Relaxed surfaces of CoSe3Y4 (Pm-3m)

Miller indices refer to the conventional cell with roughly a = 5.7 Å. A slab's termination, or an adsorbate's site, needn't be the most stable one. Unless it was free, the lattice is the bulk crystal's, which may come from another functional.

A (100) slab (4 Co, 12 Se and 16 Y atoms), relaxed in RPBE with the first 16 atoms held:
32
Lattice="8.1916 0 0 0 8.1916 0 0 0 23.9885" pbc="T T F"
Se 4.096 0 6.152
Se 0 4.096 6.152
Y 2.048 2.048 6.527
Y 6.144 2.048 6.527
Y 2.048 6.144 6.527
Y 6.144 6.144 6.527
Co 0 0 6.609
Co 4.096 4.096 6.609
Y 0 0 9.296
Y 4.096 0 9.296
Se 2.048 2.048 9.296
Se 6.144 2.048 9.296
Y 0 4.096 9.296
Y 4.096 4.096 9.296
Se 2.048 6.144 9.296
Se 6.144 6.144 9.296
Co 0 0 12.139
Se 4.096 0 12.134
Se 0 4.096 12.134
Co 4.096 4.096 12.139
Y 2.048 2.048 12.196
Y 6.144 2.048 12.196
Y 2.048 6.144 12.196
Y 6.144 6.144 12.196
Y 0 0 14.517
Y 4.096 4.096 14.517
Y 4.096 0 14.868
Y 0 4.096 14.868
Se 2.048 2.048 15.264
Se 6.144 2.048 15.264
Se 2.048 6.144 15.264
Se 6.144 6.144 15.264

A (100) slab with H added as an adsorbate (4 Co, 1 H, 12 Se and 16 Y atoms, net moment 1.2 μB), relaxed in RPBE with the first 16 atoms held:
33
Lattice="8.1916 0 0 0 8.1916 0 0 0 23.9885" pbc="T T F"
Se 2.048 2.048 6.198
Se 6.144 2.048 6.198
Se 2.048 6.144 6.198
Se 6.144 6.144 6.198
Y 4.096 0 6.572
Y 0 4.096 6.572
Y 0 0 6.935
Y 4.096 4.096 6.935
Co 0 0 9.296
Se 4.096 0 9.296
Y 2.048 2.048 9.296
Y 6.144 2.048 9.296
Se 0 4.096 9.296
Co 4.096 4.096 9.296
Y 2.048 6.144 9.296
Y 6.144 6.144 9.296
Se 6.158 2.016 12.147
Se 6.158 6.175 12.147
Y 4.081 0 12.197
Se 2.025 2.036 12.179
Y 8.182 4.096 12.184
Se 2.025 6.156 12.179
Y 4.112 4.096 12.266
Y 0 0 12.627
Y 6.037 2.141 14.948
Y 6.037 6.051 14.948
Y 2.136 2.182 15.004
Co 4.067 4.096 15.023
Y 2.136 6.01 15.004
Co 8.161 0 15.117
Se 4.068 0 15.306
Se 8.134 4.096 15.257
H 2.92 4.096 16.179

A (100) slab with H added as an adsorbate (4 Co, 1 H, 12 Se and 16 Y atoms, net moment 1.1 μB), relaxed in RPBE with the first 16 atoms held:
33
Lattice="8.1916 0 0 0 8.1916 0 0 0 23.9885" pbc="T T F"
Se 2.048 2.048 6.198
Se 6.144 2.048 6.198
Se 2.048 6.144 6.198
Se 6.144 6.144 6.198
Y 4.096 0 6.572
Y 0 4.096 6.572
Y 0 0 6.935
Y 4.096 4.096 6.935
Co 0 0 9.296
Se 4.096 0 9.296
Y 2.048 2.048 9.296
Y 6.144 2.048 9.296
Se 0 4.096 9.296
Co 4.096 4.096 9.296
Y 2.048 6.144 9.296
Y 6.144 6.144 9.296
Se 6.165 2.027 12.149
Y 4.086 0.006 12.188
Se 2.022 2.04 12.171
Y 4.099 4.092 12.219
Y 8.186 4.105 12.188
Se 2.022 6.169 12.171
Se 6.151 6.17 12.171
Y 8.188 0.004 12.621
Y 6.041 2.151 14.948
Y 2.19 2.209 14.979
Co 4.055 4.137 15.043
Y 5.983 6.002 14.979
Y 2.087 6.104 14.995
Co 8.175 0.017 15.111
Se 4.094 0.024 15.285
Se 8.167 4.098 15.285
H 3.393 4.798 16.347

A (100) slab (4 Co, 12 Se and 16 Y atoms, net moment 1.6 μB), relaxed in RPBE with the first 16 atoms held:
32
Lattice="8.1916 0 0 0 8.1916 0 0 0 23.9885" pbc="T T F"
Se 2.048 2.048 6.198
Se 6.144 2.048 6.198
Se 2.048 6.144 6.198
Se 6.144 6.144 6.198
Y 4.096 0 6.572
Y 0 4.096 6.572
Y 0 0 6.935
Y 4.096 4.096 6.935
Co 0 0 9.296
Se 4.096 0 9.296
Y 2.048 2.048 9.296
Y 6.144 2.048 9.296
Se 0 4.096 9.296
Co 4.096 4.096 9.296
Y 2.048 6.144 9.296
Y 6.144 6.144 9.296
Y 4.092 0 12.192
Se 2.03 2.033 12.155
Se 6.154 2.034 12.155
Y 8.188 4.096 12.192
Se 2.03 6.158 12.155
Se 6.154 6.158 12.155
Y 4.092 4.096 12.342
Y 8.187 0 12.585
Y 2.092 2.098 14.96
Y 6.097 2.089 14.96
Co 4.094 4.096 14.969
Y 2.092 6.093 14.96
Y 6.097 6.102 14.96
Co 8.188 0 15.102
Se 4.09 0 15.311
Se 8.187 4.096 15.311

A (100) slab with OH added as an adsorbate (4 Co, 1 H, 1 O, 12 Se and 16 Y atoms, net moment 1 μB), relaxed in RPBE with the first 16 atoms held:
34
Lattice="8.1916 0 0 0 8.1916 0 0 0 23.9885" pbc="T T F"
Se 2.048 2.048 6.198
Se 6.144 2.048 6.198
Se 2.048 6.144 6.198
Se 6.144 6.144 6.198
Y 4.096 0 6.572
Y 0 4.096 6.572
Y 0 0 6.935
Y 4.096 4.096 6.935
Co 0 0 9.296
Se 4.096 0 9.296
Y 2.048 2.048 9.296
Y 6.144 2.048 9.296
Se 0 4.096 9.296
Co 4.096 4.096 9.296
Y 2.048 6.144 9.296
Y 6.144 6.144 9.296
Se 6.157 2.012 12.135
Se 6.157 6.18 12.135
Y 4.074 0 12.189
Se 2.032 2.043 12.21
Y 8.179 4.096 12.161
Se 2.032 6.149 12.21
Y 4.116 4.096 12.341
Y 0.014 0 12.632
Y 6.059 2.106 14.925
Y 6.059 6.085 14.925
Co 4.163 4.096 15.045
Co 8.181 0 15.137
Y 2.122 2.203 15.079
Se 8.085 4.096 15.142
Y 2.122 5.989 15.079
Se 4.051 0 15.342
O 2.673 4.096 16.499
H 3.193 4.096 17.319

A (100) slab with OH added as an adsorbate (4 Co, 1 H, 1 O, 12 Se and 16 Y atoms), relaxed in RPBE with the first 16 atoms held:
34
Lattice="8.1916 0 0 0 8.1916 0 0 0 23.9885" pbc="T T F"
Se 2.048 2.048 6.198
Se 6.144 2.048 6.198
Se 2.048 6.144 6.198
Se 6.144 6.144 6.198
Y 4.096 0 6.572
Y 0 4.096 6.572
Y 0 0 6.935
Y 4.096 4.096 6.935
Co 0 0 9.296
Se 4.096 0 9.296
Y 2.048 2.048 9.296
Y 6.144 2.048 9.296
Se 0 4.096 9.296
Co 4.096 4.096 9.296
Y 2.048 6.144 9.296
Y 6.144 6.144 9.296
Se 6.156 2.041 12.143
Se 6.156 6.139 12.149
Se 2.056 2.04 12.15
Y 0.009 4.096 12.187
Se 2.059 6.137 12.193
Y 4.101 8.187 12.186
Y 4.101 4.094 12.465
Y 0.01 8.185 12.453
Y 6.299 1.898 14.933
Y 1.994 2.042 14.933
Y 6.152 6.201 14.931
Co 4.134 4.064 15.043
Y 2.184 6.013 15.053
Co 0.031 8.166 15.228
Se 4.115 0.04 15.266
Se 8.157 4.082 15.269
O 1.016 7.197 16.578
H 0.833 7.357 17.516

A (100) slab with OH added as an adsorbate (4 Co, 1 H, 1 O, 12 Se and 16 Y atoms), relaxed in RPBE with the first 16 atoms held:
34
Lattice="8.1916 0 0 0 8.1916 0 0 0 23.9885" pbc="T T F"
Se 4.096 0 6.152
Se 0 4.096 6.152
Y 2.048 2.048 6.527
Y 6.144 2.048 6.527
Y 2.048 6.144 6.527
Y 6.144 6.144 6.527
Co 0 0 6.609
Co 4.096 4.096 6.609
Y 0 0 9.296
Y 4.096 0 9.296
Se 2.048 2.048 9.296
Se 6.144 2.048 9.296
Y 0 4.096 9.296
Y 4.096 4.096 9.296
Se 2.048 6.144 9.296
Se 6.144 6.144 9.296
Co 0 0 12.125
Se 0 4.096 12.136
Co 4.096 4.096 12.125
Y 2.054 2.042 12.185
Y 6.138 2.042 12.185
Y 2.054 6.15 12.185
Y 6.138 6.15 12.185
Se 4.096 0 12.319
Y 0 0 14.503
Y 4.096 4.096 14.504
Y 0 4.096 14.849
Se 2.02 2.076 15.221
Se 6.172 2.076 15.221
Se 2.02 6.116 15.221
Se 6.172 6.116 15.221
Y 4.096 0 15.535
O 4.095 0 17.533
H 4.087 0 18.495

A (100) slab (4 Co, 12 Se and 16 Y atoms, net moment 0.2 μB), relaxed in RPBE with the first 16 atoms held:
32
Lattice="8.1916 0 0 0 8.1916 0 0 0 23.9885" pbc="T T F"
Se 2.048 2.048 6.198
Se 6.144 2.048 6.198
Se 2.048 6.144 6.198
Se 6.144 6.144 6.198
Y 4.096 0 6.572
Y 0 4.096 6.572
Y 0 0 6.935
Y 4.096 4.096 6.935
Co 0 0 9.296
Se 4.096 0 9.296
Y 2.048 2.048 9.296
Y 6.144 2.048 9.296
Se 0 4.096 9.296
Co 4.096 4.096 9.296
Y 2.048 6.144 9.296
Y 6.144 6.144 9.296
Y 4.094 0.002 12.191
Se 2.046 2.047 12.152
Se 6.142 2.05 12.152
Y 8.19 4.098 12.191
Se 2.044 6.147 12.152
Se 6.145 6.146 12.152
Y 8.188 0.004 12.48
Y 4.092 4.1 12.457
Co -0.001 0.001 15.015
Y 6.163 2.029 14.955
Y 2.043 2.061 14.954
Co 4.093 4.099 15.004
Y 2.066 6.126 14.955
Y 6.13 6.149 14.954
Se 4.087 0.01 15.319
Se 8.182 4.105 15.319
